Relaxed structures: R-3m Bi2Se3(0001) on F-43m CdSe(111)A

4 cells of Bi2Se3(0001) on 4 of CdSe(111)A, with [11-20] along [10-1]; the film is strained by +4.2% and +4.2% in the plane and −4.6% along its normal. The learned potential PET-MAD placed the film on the substrate, for up to three pairs of terminations. DFT then relaxed up to 6 Å on each side of the interface, with the rest of the substrate held and the rest of the film rigid, and the same atoms of each slab alone.

The strained slab of R-3m Bi2Se3(0001) alone (24 Bi and 36 Se atoms), relaxed in r2SCAN+rVV10:
60
Lattice="8.6421 0 0 -4.3211 7.4843 0 0 0 38.4" pbc="T T F"
Se 3.887 0.215 6.59
Se 8.208 0.215 6.59
Se 1.727 3.958 6.59
Se 6.048 3.958 6.59
Bi -0.432 2.71 8.045
Bi 3.889 2.71 8.045
Bi -2.593 6.452 8.045
Bi 1.728 6.452 8.045
Se 1.728 1.462 9.91
Se 6.049 1.462 9.91
Se -0.433 5.205 9.91
Se 3.888 5.205 9.91
Bi 3.894 0.211 11.773
Bi 8.215 0.211 11.773
Bi 1.733 3.953 11.773
Bi 6.054 3.953 11.773
Se -0.427 2.706 13.242
Se 3.894 2.706 13.242
Se -2.588 6.448 13.242
Se 1.733 6.448 13.242
Se 1.734 1.459 15.873
Se 6.055 1.459 15.873
Se -0.426 5.201 15.873
Se 3.894 5.201 15.873
Bi 3.895 0.212 17.341
Bi 8.216 0.212 17.341
Bi 1.734 3.954 17.341
Bi 6.055 3.954 17.341
Se -0.427 2.707 19.201
Se 3.894 2.707 19.201
Se -2.587 6.449 19.201
Se 1.734 6.449 19.201
Bi 1.733 1.459 21.062
Bi 6.054 1.459 21.062
Bi -0.428 5.201 21.062
Bi 3.894 5.201 21.062
Se 3.894 0.211 22.531
Se 8.215 0.211 22.531
Se 1.733 3.953 22.531
Se 6.054 3.953 22.531
Se -0.426 2.706 25.162
Se 3.895 2.706 25.162
Se -2.587 6.448 25.162
Se 1.734 6.448 25.162
Bi 1.734 1.459 26.63
Bi 6.055 1.459 26.63
Bi -0.426 5.201 26.63
Bi 3.895 5.201 26.63
Se 3.899 0.216 28.468
Se 8.22 0.216 28.468
Se 1.739 3.958 28.468
Se 6.06 3.958 28.468
Bi -0.421 2.712 30.341
Bi 3.9 2.712 30.341
Bi -2.582 6.454 30.341
Bi 1.739 6.454 30.341
Se 1.742 1.465 31.781
Se 6.063 1.465 31.781
Se -0.419 5.207 31.781
Se 3.902 5.207 31.781
